Relaxed surfaces of Sr5Mn5O13 (P4/m)

Miller indices refer to the conventional cell with roughly a = 8.6 Å, c = 3.8 Å. A slab's termination, or an adsorbate's site, needn't be the most stable one. Unless it was free, the lattice is the bulk crystal's, which may come from another functional.

A (100) slab with CO added as an adsorbate (1 C, 10 Mn, 27 O and 10 Sr atoms, net moment 2 μB), relaxed in r2SCAN with the first 13 atoms held:
48
Lattice="7.5924 0 0 -3.7962 8.5902 0 0 0 24.0046" pbc="T T F"
O 3.742 2.453 6.841
Sr 0.026 8.49 6.813
O 0.056 2.84 7.084
Mn 5.711 2.544 7.255
Mn 1.89 2.564 7.302
O 1.73 6.76 7.429
O -1.756 6.786 7.465
O 1.944 0.803 8.284
O 5.629 0.807 8.316
Sr 0.007 5.158 8.305
Sr 3.789 5.354 8.282
O 2.031 3.639 8.807
O 5.577 3.661 8.922
Mn -1.914 7.68 8.972
Mn 1.922 7.679 8.992
O -0.042 7.832 9.332
O 3.824 7.816 9.342
Sr -0.021 1.809 9.705
Sr 3.805 1.896 9.803
O -1.935 6.119 10.122
O 1.927 6.111 10.123
O -0.008 4.282 10.643
Mn -1.892 4.302 10.764
Mn 1.883 4.3 10.762
O 3.788 4.339 10.866
O 1.855 2.488 11.367
O 5.724 2.492 11.377
Sr -0.012 6.733 11.669
Sr 3.816 6.804 11.762
O 3.83 0.78 12.124
O -0.049 0.736 12.167
Mn 1.885 0.917 12.486
Mn 5.678 0.914 12.532
O -1.77 4.982 12.61
O 1.696 4.986 12.724
Sr 3.783 3.471 13.203
O -1.783 7.794 13.199
Sr -0.005 3.187 13.272
O 1.759 7.782 13.293
O 5.518 1.826 14.024
O 2.065 1.854 14.039
Mn 1.987 6.057 14.214
Mn -2.014 6.115 14.262
O 3.752 5.708 14.477
Sr 3.733 0.291 14.803
C 0.26 5.695 15.262
O -0.055 4.492 15.404
O -0.538 6.636 15.698

A (100) slab with CO added as an adsorbate (1 C, 10 Mn, 27 O and 10 Sr atoms, net moment 2 μB), relaxed in r2SCAN with the first 13 atoms held:
48
Lattice="7.5924 0 0 -3.7962 8.5902 0 0 0 24.0046" pbc="T T F"
O 3.742 2.453 6.841
Sr 0.026 8.49 6.813
O 0.056 2.84 7.084
Mn 5.711 2.544 7.255
Mn 1.89 2.564 7.302
O 1.73 6.76 7.429
O -1.756 6.786 7.465
O 1.944 0.803 8.284
O 5.629 0.807 8.316
Sr 0.007 5.158 8.305
Sr 3.789 5.354 8.282
O 2.031 3.639 8.807
O 5.577 3.661 8.922
Mn -1.912 7.681 8.981
Mn 1.934 7.685 9.019
O 3.85 7.835 9.404
O -0.075 7.85 9.38
Sr -0.022 1.802 9.694
Sr 3.805 1.873 9.803
O -1.929 6.097 10.125
O 1.919 6.092 10.127
O -0.005 4.265 10.673
Mn 1.895 4.301 10.747
Mn 5.686 4.307 10.744
O 3.792 4.324 10.838
O 1.869 2.484 11.377
O 5.711 2.489 11.4
Sr -0.018 6.72 11.687
Sr 3.806 6.797 11.792
O -0.024 0.814 12.2
O 3.809 0.795 12.197
Mn 1.864 0.939 12.516
Mn 5.698 0.937 12.552
O -1.803 4.965 12.607
O 1.78 4.95 12.671
O -1.842 7.803 13.143
Sr -0.019 3.283 13.214
Sr 3.793 3.443 13.186
O 1.835 7.803 13.216
O 2.027 1.829 14.046
O 5.536 1.817 14.062
Mn 1.903 6.031 14.178
Mn -1.934 6.071 14.258
O 3.748 5.766 14.398
O 0.048 6.094 14.593
Sr 3.734 0.072 14.718
C -2.072 7.126 16.324
O -2.595 6.703 17.247

A (100) slab with H2O added as an adsorbate (2 H, 10 Mn, 27 O and 10 Sr atoms, net moment 2 μB), relaxed in r2SCAN with the first 13 atoms held:
49
Lattice="7.5924 0 0 -3.7962 8.5902 0 0 0 24.0046" pbc="T T F"
O 3.742 2.453 6.841
Sr 0.026 8.49 6.813
O 0.056 2.84 7.084
Mn 5.711 2.544 7.255
Mn 1.89 2.564 7.302
O 1.73 6.76 7.429
O -1.756 6.786 7.465
O 1.944 0.803 8.284
O 5.629 0.807 8.316
Sr 0.007 5.158 8.305
Sr 3.789 5.354 8.282
O 2.031 3.639 8.807
O 5.577 3.661 8.922
Mn -1.919 7.676 8.965
Mn 1.917 7.665 8.953
O -0.011 7.823 9.29
O 3.796 7.799 9.272
Sr -0.02 1.831 9.711
Sr 3.805 1.906 9.818
O 1.918 6.136 10.093
O -1.929 6.15 10.115
O -0.003 4.298 10.649
Mn 1.894 4.313 10.75
Mn -1.904 4.315 10.765
O 3.788 4.355 10.829
O 1.867 2.53 11.369
O 5.714 2.522 11.374
Sr -0.018 6.745 11.716
Sr 3.81 6.81 11.823
O -0.062 0.787 12.097
O 3.85 0.788 12.144
Mn 1.861 0.927 12.471
Mn 5.701 0.937 12.526
O -1.801 4.969 12.566
O 1.765 4.996 12.671
Sr 0.003 3.276 13.24
Sr 3.768 3.447 13.216
O -1.842 7.811 13.193
O 1.853 7.811 13.209
O 5.56 1.834 14.031
O 2.011 1.934 14.12
Mn 1.899 6.051 14.187
Mn -1.922 6.085 14.256
O 3.731 5.791 14.408
O 0.054 6.136 14.622
Sr 3.772 0.118 14.755
H 1.629 1.186 15.399
O 1.747 0.559 16.218
H 0.926 0.074 16.317

A (100) slab with H2O added as an adsorbate (2 H, 10 Mn, 27 O and 10 Sr atoms, net moment 2 μB), relaxed in r2SCAN with the first 13 atoms held:
49
Lattice="7.5924 0 0 -3.7962 8.5902 0 0 0 24.0046" pbc="T T F"
O 3.742 2.453 6.841
Sr 0.026 8.49 6.813
O 0.056 2.84 7.084
Mn 5.711 2.544 7.255
Mn 1.89 2.564 7.302
O 1.73 6.76 7.429
O -1.756 6.786 7.465
O 1.944 0.803 8.284
O 5.629 0.807 8.316
Sr 0.007 5.158 8.305
Sr 3.789 5.354 8.282
O 2.031 3.639 8.807
O 5.577 3.661 8.922
Mn -1.916 7.682 8.975
Mn 1.928 7.685 9.002
O -0.057 7.841 9.354
O 3.833 7.83 9.372
Sr -0.009 1.811 9.704
Sr 3.798 1.889 9.808
O -1.94 6.109 10.124
O 1.926 6.109 10.124
Mn -1.904 4.309 10.749
O -0.004 4.289 10.679
Mn 1.896 4.314 10.761
O 3.792 4.329 10.854
O 1.858 2.506 11.431
O 5.738 2.485 11.374
Sr -0.012 6.737 11.662
Sr 3.778 6.807 11.778
O -0.018 0.776 12.204
O 3.818 0.82 12.168
Mn 5.698 0.937 12.515
Mn 1.89 0.933 12.559
O -1.8 4.959 12.588
O 1.763 5.047 12.817
O 1.787 7.792 13.128
Sr 0.006 3.275 13.215
Sr 3.761 3.453 13.199
O -1.774 7.789 13.241
O 5.559 1.835 14.024
O 2.072 1.836 14.11
Mn -2.037 6.071 14.22
Mn 1.962 6.105 14.335
O 3.733 5.701 14.508
Sr 3.892 0.138 14.775
O -0.084 5.83 14.815
H 0.069 5.869 15.768
O 1.748 7.172 15.955
H 2.614 7.366 16.323

A (100) slab (10 Mn, 26 O and 10 Sr atoms, net moment 2 μB), relaxed in r2SCAN with the first 13 atoms held:
46
Lattice="7.5924 0 0 -3.7962 8.5902 0 0 0 24.0046" pbc="T T F"
O 3.742 2.453 6.841
Sr 0.026 8.49 6.813
O 0.056 2.84 7.084
Mn 5.711 2.544 7.255
Mn 1.89 2.564 7.302
O 1.73 6.76 7.429
O -1.756 6.786 7.465
O 1.944 0.803 8.284
O 5.629 0.807 8.316
Sr 0.007 5.158 8.305
Sr 3.789 5.354 8.282
O 2.031 3.639 8.807
O 5.577 3.661 8.922
Mn -1.914 7.679 8.978
Mn 1.927 7.681 9.004
O -0.056 7.842 9.356
O 3.834 7.824 9.371
Sr -0.019 1.807 9.696
Sr 3.803 1.882 9.807
O -1.929 6.111 10.125
O 1.918 6.105 10.125
O -0.004 4.272 10.666
Mn 5.688 4.307 10.749
Mn 1.894 4.307 10.752
O 3.79 4.335 10.843
O 1.869 2.499 11.386
O 5.714 2.491 11.383
Sr -0.017 6.727 11.692
Sr 3.805 6.802 11.803
O -0.032 0.804 12.172
O 3.824 0.784 12.177
Mn 1.864 0.938 12.517
Mn 5.702 0.94 12.534
O -1.794 4.952 12.583
O 1.758 4.973 12.695
Sr -0.009 3.267 13.211
Sr 3.783 3.457 13.195
O -1.843 7.809 13.185
O 1.84 7.812 13.218
O 5.542 1.828 14.045
O 2.048 1.845 14.069
Mn 1.898 6.047 14.203
Mn -1.926 6.069 14.251
O 3.73 5.77 14.425
Sr 3.767 0.112 14.693
O 0.043 6.16 14.664
